Relaxed structures: Pmc21 AlGaN2(100) [wurtzite (11-20)] on Pbcn MgNb2O6(100)

1 cell of AlGaN2(100) on 1 of MgNb2O6(100), with [001] along [001]; the film is strained by +4.6% and −1.4% in the plane and −0.9% along its normal. The learned potential PET-MAD placed the film on the substrate, for up to three pairs of terminations. DFT then relaxed up to 6 Å on each side of the interface, with the rest of the substrate held and the rest of the film rigid, and the same atoms of each slab alone.

The interface (12 Al, 12 Ga, 6 Mg, 24 N, 12 Nb and 36 O atoms), relaxed in r2SCAN+rVV10:
102
Lattice="5.0143 0 0 0 5.6844 0 0 0 51.84" pbc="T T F"
Mg 3.998 4.141 6.568
O 3.194 2.431 6.907
O 0.052 0.307 7.126
O 0.667 3.428 7.085
O 2.66 5.32 7.185
Nb 3.706 1.192 8.075
Nb 1.221 4.658 8.249
O 2.055 0.807 9.311
O 4.57 4.962 9.39
O 4.615 2.15 9.528
O 2.126 3.562 9.567
Nb 1.233 1.805 10.758
Nb 3.752 3.886 10.768
O 2.867 2.243 11.673
O 0.36 3.442 11.673
O 0.442 0.645 11.896
O 2.949 5.04 11.896
Mg 3.761 0.938 13.017
Mg 1.254 4.747 13.017
O 2.065 0.645 14.138
O 4.572 5.04 14.138
O 4.654 2.243 14.361
O 2.147 3.442 14.361
Nb 1.264 1.794 15.273
Nb 3.771 3.89 15.273
O 2.911 2.14 16.473
O 0.403 3.544 16.473
O 0.403 0.702 16.64
O 2.911 4.982 16.64
Nb 3.771 1.048 17.84
Nb 1.264 4.636 17.84
O 2.147 0.6 18.751
O 4.654 5.085 18.751
O 4.572 2.197 18.975
O 2.065 3.487 18.975
Mg 1.254 1.904 20.095
Mg 3.761 3.78 20.095
O 2.949 2.197 21.216
O 0.442 3.487 21.216
O 0.36 0.6 21.44
O 2.867 5.085 21.44
Nb 1.237 4.646 22.344
Nb 3.757 1.05 22.36
O 2.127 0.648 23.595
O 4.635 5.036 23.583
O 4.656 2.148 23.694
O 2.168 3.563 23.675
Nb 1.329 1.828 24.936
Nb 3.785 3.82 24.911
O 3.001 2.175 25.617
O 0.519 3.544 25.601
O 0.811 1.009 26.544
O 3.218 4.579 26.539
Mg 1.261 4.829 26.908
Al 1.18 1.964 28.318
N 2.984 2.007 28.328
N 0.505 3.701 28.333
Al 3.689 3.673 28.334
N 0.572 0.922 29.771
Ga 3.625 0.946 29.753
N 3.082 4.729 29.78
Ga 1.129 4.717 29.86
Al 1.133 1.874 31.353
N 3.022 1.933 31.366
N 0.509 3.692 31.381
Al 3.63 3.75 31.357
N 0.576 0.927 32.906
Ga 3.632 0.918 32.907
Ga 1.127 4.712 32.927
N 3.082 4.697 32.91
Al 1.126 1.874 34.467
N 3.016 1.923 34.466
N 0.51 3.697 34.467
Al 3.635 3.746 34.467
N 0.579 0.925 36.023
Ga 3.635 0.912 36.022
Ga 1.127 4.708 36.023
N 3.086 4.695 36.023
Al 1.126 1.874 37.579
N 3.016 1.923 37.578
N 0.51 3.697 37.58
Al 3.635 3.746 37.579
N 0.579 0.925 39.136
Ga 3.635 0.912 39.134
Ga 1.127 4.708 39.136
N 3.086 4.695 39.135
Al 1.13 1.874 40.686
N 3.023 1.928 40.687
N 0.516 3.691 40.688
Al 3.639 3.744 40.686
N 0.581 0.936 42.243
Ga 3.635 0.907 42.218
Ga 1.127 4.71 42.22
N 3.089 4.68 42.243
Al 1.124 1.892 43.838
N 3.012 1.923 43.813
N 0.506 3.691 43.813
Al 3.633 3.724 43.839
Ga 3.736 0.719 45.123
Ga 1.228 4.896 45.124
N 0.532 0.919 45.306
N 3.039 4.697 45.303

The strained slab of Pmc21 AlGaN2(100) [wurtzite (11-20)] alone (12 Al, 12 Ga and 24 N atoms), relaxed in r2SCAN+rVV10:
48
Lattice="5.0143 0 0 0 5.6844 0 0 0 30.24" pbc="T T F"
N 2.988 1.946 6.597
N 0.481 3.711 6.597
Al 1.225 2.085 6.802
Al 3.732 3.572 6.802
N 0.57 0.944 8.127
Ga 3.629 0.916 8.077
Ga 1.122 4.742 8.077
N 3.077 4.713 8.128
Al 1.131 1.896 9.708
N 3.025 1.939 9.685
N 0.519 3.719 9.686
Al 3.639 3.761 9.708
N 0.578 0.943 11.247
Ga 3.636 0.932 11.238
Ga 1.13 4.726 11.238
N 3.086 4.714 11.247
Al 1.133 1.893 12.798
N 3.023 1.941 12.797
N 0.518 3.716 12.798
Al 3.642 3.765 12.798
N 0.586 0.944 14.354
Ga 3.642 0.931 14.353
Ga 1.134 4.726 14.354
N 3.094 4.713 14.354
Al 1.133 1.893 15.91
N 3.023 1.941 15.909
N 0.518 3.716 15.911
Al 3.642 3.765 15.91
N 0.586 0.944 17.467
Ga 3.642 0.931 17.465
Ga 1.134 4.726 17.467
N 3.094 4.713 17.466
Al 1.137 1.893 19.017
N 3.03 1.946 19.018
N 0.523 3.709 19.019
Al 3.646 3.763 19.017
Ga 3.642 0.925 20.55
N 0.588 0.955 20.574
Ga 1.135 4.729 20.551
N 3.096 4.699 20.575
N 3.019 1.942 22.145
N 0.514 3.71 22.144
Al 1.131 1.911 22.169
Al 3.64 3.742 22.17
Ga 3.744 0.738 23.454
Ga 1.236 4.914 23.455
N 0.539 0.938 23.637
N 3.047 4.716 23.635

The interface (12 Al, 12 Ga, 6 Mg, 24 N, 12 Nb and 36 O atoms), relaxed in r2SCAN+rVV10:
102
Lattice="5.0143 0 0 0 5.6844 0 0 0 53.76" pbc="T T F"
Mg 3.998 4.141 7.413
O 3.194 2.431 7.753
O 0.667 3.428 7.93
O 0.052 0.307 7.971
O 2.66 5.32 8.031
Nb 3.706 1.192 8.92
Nb 1.221 4.658 9.094
O 2.055 0.807 10.156
O 4.57 4.962 10.235
O 4.615 2.15 10.373
O 2.126 3.562 10.412
Nb 1.233 1.805 11.603
Nb 3.752 3.886 11.613
O 2.867 2.243 12.518
O 0.36 3.442 12.518
O 0.442 0.645 12.742
O 2.949 5.04 12.742
Mg 3.761 0.938 13.862
Mg 1.254 4.747 13.862
O 2.065 0.645 14.983
O 4.572 5.04 14.983
O 4.654 2.243 15.207
O 2.147 3.442 15.207
Nb 1.264 1.794 16.118
Nb 3.771 3.89 16.118
O 2.911 2.14 17.318
O 0.403 3.544 17.318
O 0.403 0.702 17.485
O 2.911 4.982 17.485
Nb 3.771 1.048 18.685
Nb 1.264 4.636 18.685
O 2.147 0.6 19.596
O 4.654 5.085 19.596
O 4.572 2.197 19.82
O 2.065 3.487 19.82
Mg 1.254 1.904 20.941
Mg 3.761 3.78 20.941
O 2.949 2.197 22.061
O 0.442 3.487 22.061
O 0.36 0.6 22.285
O 2.867 5.085 22.285
Nb 3.754 1.054 23.209
Nb 1.24 4.646 23.18
O 4.647 5.017 24.408
O 2.122 0.659 24.462
O 2.108 3.518 24.519
O 4.63 2.091 24.577
Nb 3.73 3.867 25.701
Nb 1.297 1.78 25.842
O 0.399 3.445 26.542
O 2.889 2.269 26.582
O 3.096 4.877 27.044
O 0.751 0.864 27.405
Mg 1.261 4.706 27.717
Ga 0.52 1.718 29.232
N 3.693 1.652 29.392
N 1.201 3.535 29.352
Ga 3.051 3.337 29.555
N 1.213 0.618 30.753
Al 3.103 0.671 30.81
Al 0.601 4.498 30.838
N 3.733 4.554 30.855
Ga 0.585 1.624 32.349
N 3.643 1.608 32.411
N 1.144 3.535 32.399
Ga 3.101 3.508 32.428
N 1.199 0.612 33.926
Al 3.091 0.666 33.946
Al 0.588 4.478 33.946
N 3.712 4.535 33.956
Ga 0.588 1.624 35.498
N 3.643 1.611 35.498
N 1.137 3.525 35.498
Ga 3.095 3.513 35.497
N 1.205 0.613 37.054
Al 3.095 0.662 37.054
Al 0.589 4.474 37.054
N 3.714 4.523 37.053
Ga 0.588 1.624 38.611
N 3.643 1.611 38.61
N 1.137 3.525 38.61
Ga 3.095 3.513 38.609
N 1.205 0.613 40.167
Al 3.095 0.662 40.166
Al 0.589 4.474 40.166
N 3.714 4.523 40.166
Ga 0.594 1.624 41.721
N 3.65 1.608 41.718
N 1.143 3.525 41.717
Ga 3.101 3.511 41.72
N 1.201 0.617 43.278
Al 3.098 0.656 43.252
Al 0.592 4.477 43.252
N 3.71 4.517 43.277
N 3.663 1.611 44.835
N 1.157 3.523 44.836
Ga 0.603 1.638 44.886
Ga 3.11 3.496 44.887
Al 3.008 0.466 46.148
Al 0.501 4.667 46.152
N 1.248 0.605 46.36
N 3.755 4.528 46.36

The strained slab of Pmc21 AlGaN2(100) [wurtzite (11-20)] alone (12 Al, 12 Ga and 24 N atoms), relaxed in r2SCAN+rVV10:
48
Lattice="5.0143 0 0 0 5.6844 0 0 0 30.24" pbc="T T F"
N 3.68 1.633 6.605
N 1.173 3.52 6.605
Ga 0.481 1.81 6.771
Ga 2.988 3.344 6.771
N 1.205 0.612 8.096
Al 3.09 0.657 8.066
Al 0.583 4.497 8.066
N 3.712 4.542 8.096
Ga 0.577 1.637 9.681
N 3.633 1.609 9.669
N 1.126 3.545 9.67
Ga 3.084 3.517 9.68
N 1.193 0.616 11.222
Al 3.084 0.671 11.218
Al 0.577 4.484 11.218
N 3.7 4.539 11.221
Ga 0.579 1.633 12.774
N 3.634 1.62 12.773
N 1.128 3.535 12.774
Ga 3.086 3.522 12.772
N 1.196 0.623 14.33
Al 3.086 0.672 14.329
Al 0.58 4.484 14.33
N 3.705 4.533 14.329
Ga 0.579 1.633 15.886
N 3.634 1.62 15.885
N 1.128 3.535 15.886
Ga 3.086 3.522 15.885
N 1.196 0.623 17.442
Al 3.086 0.672 17.442
Al 0.58 4.484 17.442
N 3.705 4.533 17.441
Ga 0.585 1.633 18.997
N 3.641 1.618 18.994
N 1.134 3.535 18.993
Ga 3.092 3.52 18.995
Al 3.089 0.666 20.527
Al 0.583 4.487 20.527
N 1.192 0.627 20.553
N 3.701 4.526 20.553
N 3.654 1.621 22.11
N 1.148 3.533 22.111
Ga 0.594 1.647 22.161
Ga 3.101 3.506 22.162
Al 2.999 0.476 23.424
Al 0.493 4.676 23.427
N 1.239 0.614 23.635
N 3.747 4.538 23.636
